Relaxed structures from a DFT study of AlCl3 adsorbed on Si(111), with one Cl on each top Si atom

They can include metastable forms and reference structures, such as a clean host or a free molecule. Learned potentials proposed many of the starting structures, and made any amorphous part.

A slab (AlCl12H9Si54), relaxed in r2SCAN+rVV10 with the first 27 atoms held:
76
Lattice="11.531 0 0 -5.7655 9.9862 0 0 0 32" pbc="T T F"
H 1.921 1.11 5
H 5.765 1.11 5
H 9.609 1.11 5
H 0 4.439 5
H 3.843 4.439 5
H 7.687 4.439 5
H -1.922 7.767 5
H 1.921 7.767 5
H 5.765 7.767 5
Si 1.922 1.11 6.495
Si 5.766 1.11 6.495
Si 9.609 1.11 6.495
Si 0 4.438 6.495
Si 3.844 4.438 6.495
Si 7.687 4.438 6.495
Si -1.922 7.767 6.495
Si 1.922 7.767 6.495
Si 5.766 7.767 6.495
Si 0 0 7.28
Si 3.844 0 7.28
Si 7.687 0 7.28
Si -1.922 3.329 7.28
Si 1.922 3.329 7.28
Si 5.766 3.329 7.28
Si -3.844 6.657 7.28
Si 0 6.657 7.28
Si 3.844 6.657 7.28
Si 0.001 0 9.629
Si 7.688 0 9.629
Si -1.921 3.329 9.629
Si 1.921 3.328 9.628
Si 5.768 3.328 9.628
Si -3.841 6.659 9.629
Si -0.001 6.659 9.629
Si 3.844 6.659 9.628
Si -1.921 9.984 9.629
Si 0 2.218 10.416
Si 3.845 2.218 10.41
Si 7.689 2.218 10.417
Si -1.921 5.547 10.419
Si 1.922 5.548 10.41
Si 5.768 5.548 10.41
Si -3.843 8.877 10.419
Si 0.002 8.877 10.419
Si 3.845 8.877 10.416
Si 0 2.218 12.772
Si 3.845 2.206 12.764
Si 7.69 2.218 12.772
Si -1.921 5.548 12.775
Si 1.911 5.554 12.765
Si 5.778 5.554 12.764
Si -3.842 8.876 12.775
Si 0 8.876 12.775
Si 3.845 8.877 12.772
Si 1.92 1.109 13.546
Si 5.77 1.109 13.547
Si 9.611 1.109 13.546
Si 0 4.435 13.547
Si 3.845 4.438 13.485
Si 7.691 4.435 13.547
Si -1.92 7.766 13.548
Si 1.925 7.769 13.547
Si 5.766 7.769 13.547
Cl 1.932 1.125 15.605
Cl 5.761 1.125 15.605
Cl 9.612 1.109 15.605
Cl 0.02 4.435 15.605
Cl 3.85 4.439 15.581
Cl 7.673 4.435 15.605
Cl -1.919 7.766 15.607
Cl 1.935 7.752 15.605
Cl 5.758 7.752 15.605
Al 3.84 4.434 18.448
Cl 2.047 3.399 18.585
Cl 5.633 3.399 18.588
Cl 3.84 6.504 18.588

A slab (AlCl12H9Si54), relaxed in r2SCAN+rVV10 with the first 27 atoms held:
76
Lattice="11.531 0 0 -5.7655 9.9862 0 0 0 32" pbc="T T F"
H 1.921 1.11 5
H 5.765 1.11 5
H 9.609 1.11 5
H 0 4.439 5
H 3.843 4.439 5
H 7.687 4.439 5
H -1.922 7.767 5
H 1.921 7.767 5
H 5.765 7.767 5
Si 1.922 1.11 6.495
Si 5.766 1.11 6.495
Si 9.609 1.11 6.495
Si 0 4.438 6.495
Si 3.844 4.438 6.495
Si 7.687 4.438 6.495
Si -1.922 7.767 6.495
Si 1.922 7.767 6.495
Si 5.766 7.767 6.495
Si 0 0 7.28
Si 3.844 0 7.28
Si 7.687 0 7.28
Si -1.922 3.329 7.28
Si 1.922 3.329 7.28
Si 5.766 3.329 7.28
Si -3.844 6.657 7.28
Si 0 6.657 7.28
Si 3.844 6.657 7.28
Si 0 0 9.628
Si 3.845 0 9.629
Si 7.688 0 9.628
Si -1.921 3.328 9.629
Si 1.922 3.329 9.629
Si 5.766 3.328 9.628
Si -3.843 6.657 9.628
Si 0.001 6.657 9.629
Si 3.843 6.657 9.628
Si 0.001 2.219 10.417
Si 3.844 2.219 10.417
Si 7.688 2.218 10.415
Si -1.921 5.547 10.413
Si 1.923 5.547 10.417
Si 5.766 5.547 10.412
Si -3.843 8.876 10.412
Si 0.001 8.876 10.415
Si 3.844 8.876 10.415
Si 0.001 2.219 12.773
Si 3.844 2.219 12.773
Si 7.688 2.216 12.77
Si -1.918 5.546 12.767
Si 1.923 5.547 12.773
Si 5.764 5.545 12.767
Si -3.843 8.879 12.767
Si 0.003 8.877 12.77
Si 3.842 8.877 12.77
Si 1.923 1.109 13.545
Si 5.766 1.109 13.544
Si 9.611 1.109 13.544
Si 0.002 4.437 13.545
Si 3.845 4.437 13.545
Si 7.689 4.438 13.53
Si -1.921 7.766 13.53
Si 1.923 7.765 13.544
Si 5.767 7.766 13.529
Cl 1.924 1.095 15.605
Cl 5.767 1.109 15.605
Cl 9.612 1.109 15.605
Cl -0.009 4.443 15.605
Cl 3.857 4.443 15.605
Cl 7.689 4.423 15.597
Cl -1.909 7.773 15.597
Cl 1.924 7.765 15.605
Cl 5.754 7.772 15.596
Al 7.672 6.654 18.535
Cl -2.06 5.632 18.611
Cl 5.888 5.606 18.607
Cl -3.876 8.723 18.611

A slab (AlCl12H9Si54), relaxed in r2SCAN+rVV10 with the first 27 atoms held:
76
Lattice="11.531 0 0 -5.7655 9.9862 0 0 0 32" pbc="T T F"
H 1.921 1.11 5
H 5.765 1.11 5
H 9.609 1.11 5
H 0 4.439 5
H 3.843 4.439 5
H 7.687 4.439 5
H -1.922 7.767 5
H 1.921 7.767 5
H 5.765 7.767 5
Si 1.922 1.11 6.495
Si 5.766 1.11 6.495
Si 9.609 1.11 6.495
Si 0 4.438 6.495
Si 3.844 4.438 6.495
Si 7.687 4.438 6.495
Si -1.922 7.767 6.495
Si 1.922 7.767 6.495
Si 5.766 7.767 6.495
Si 0 0 7.28
Si 3.844 0 7.28
Si 7.687 0 7.28
Si -1.922 3.329 7.28
Si 1.922 3.329 7.28
Si 5.766 3.329 7.28
Si -3.844 6.657 7.28
Si 0 6.657 7.28
Si 3.844 6.657 7.28
Si 7.687 0 9.629
Si 11.53 -0.001 9.628
Si -1.923 3.33 9.629
Si 1.922 3.33 9.628
Si 5.768 3.329 9.628
Si 0 6.657 9.629
Si 3.844 6.658 9.629
Si 7.687 6.655 9.628
Si -1.921 9.985 9.628
Si 0 2.22 10.411
Si 3.845 2.219 10.409
Si 7.688 2.218 10.418
Si -1.922 5.549 10.418
Si 1.923 5.549 10.416
Si 5.765 5.547 10.418
Si -3.843 8.875 10.41
Si 0.001 8.876 10.417
Si 3.843 8.877 10.416
Si -0.011 2.228 12.766
Si 3.854 2.225 12.764
Si 7.687 2.22 12.775
Si -1.925 5.55 12.774
Si 1.922 5.55 12.77
Si 5.765 5.547 12.774
Si -3.846 8.865 12.765
Si 0 8.876 12.772
Si 3.842 8.877 12.771
Si 1.921 1.11 13.487
Si 5.768 1.107 13.546
Si 9.609 1.108 13.546
Si 0.001 4.444 13.544
Si 3.842 4.44 13.547
Si 7.687 4.439 13.548
Si -1.92 7.768 13.548
Si 1.922 7.767 13.545
Si 5.761 7.766 13.544
Cl 1.943 1.103 15.582
Cl 5.754 1.109 15.604
Cl 9.63 1.115 15.605
Cl 0.009 4.429 15.602
Cl 3.837 4.42 15.605
Cl 7.687 4.439 15.607
Cl -1.934 7.779 15.607
Cl 1.923 7.767 15.604
Cl 5.769 7.779 15.602
Al 1.857 1.135 18.466
Cl 3.726 2.025 18.611
Cl 0.148 2.305 18.576
Cl -4.067 9.057 18.609

A slab (AlCl12H9Si54), relaxed in r2SCAN+rVV10 with the first 27 atoms held:
76
Lattice="11.531 0 0 -5.7655 9.9862 0 0 0 32" pbc="T T F"
H 1.921 1.11 5
H 5.765 1.11 5
H 9.609 1.11 5
H 0 4.439 5
H 3.843 4.439 5
H 7.687 4.439 5
H -1.922 7.767 5
H 1.921 7.767 5
H 5.765 7.767 5
Si 1.922 1.11 6.495
Si 5.766 1.11 6.495
Si 9.609 1.11 6.495
Si 0 4.438 6.495
Si 3.844 4.438 6.495
Si 7.687 4.438 6.495
Si -1.922 7.767 6.495
Si 1.922 7.767 6.495
Si 5.766 7.767 6.495
Si 0 0 7.28
Si 3.844 0 7.28
Si 7.687 0 7.28
Si -1.922 3.329 7.28
Si 1.922 3.329 7.28
Si 5.766 3.329 7.28
Si -3.844 6.657 7.28
Si 0 6.657 7.28
Si 3.844 6.657 7.28
Si 0 0.002 9.628
Si 3.846 0.001 9.628
Si 7.685 0.001 9.629
Si -1.922 3.329 9.629
Si 1.922 3.328 9.629
Si 5.766 3.326 9.629
Si -3.842 6.656 9.628
Si 0 6.657 9.629
Si 3.842 6.656 9.628
Si 0.001 2.22 10.416
Si 3.844 2.219 10.419
Si 7.689 2.219 10.418
Si -1.92 5.547 10.417
Si 1.922 5.547 10.417
Si 5.766 5.546 10.41
Si -3.842 8.877 10.41
Si 0.001 8.875 10.419
Si 3.844 8.877 10.41
Si 0.001 2.22 12.772
Si 3.845 2.218 12.775
Si 7.687 2.218 12.775
Si -1.92 5.547 12.772
Si 1.921 5.547 12.772
Si 5.766 5.534 12.764
Si -3.832 8.882 12.764
Si 0 8.877 12.775
Si 3.833 8.883 12.764
Si 1.921 1.111 13.547
Si 5.766 1.109 13.548
Si 9.611 1.112 13.547
Si 0.001 4.437 13.547
Si 3.842 4.437 13.546
Si 7.692 4.437 13.547
Si -1.919 7.764 13.547
Si 1.921 7.764 13.547
Si 5.766 7.766 13.485
Cl 1.913 1.095 15.605
Cl 5.768 1.108 15.607
Cl 9.621 1.095 15.605
Cl 0.002 4.437 15.606
Cl 3.853 4.454 15.605
Cl 7.682 4.453 15.605
Cl -1.937 7.764 15.605
Cl 1.942 7.764 15.605
Cl 5.775 7.77 15.58
Al 5.746 7.758 18.449
Cl 3.957 6.717 18.582
Cl 7.542 6.728 18.591
Cl 5.741 9.828 18.591
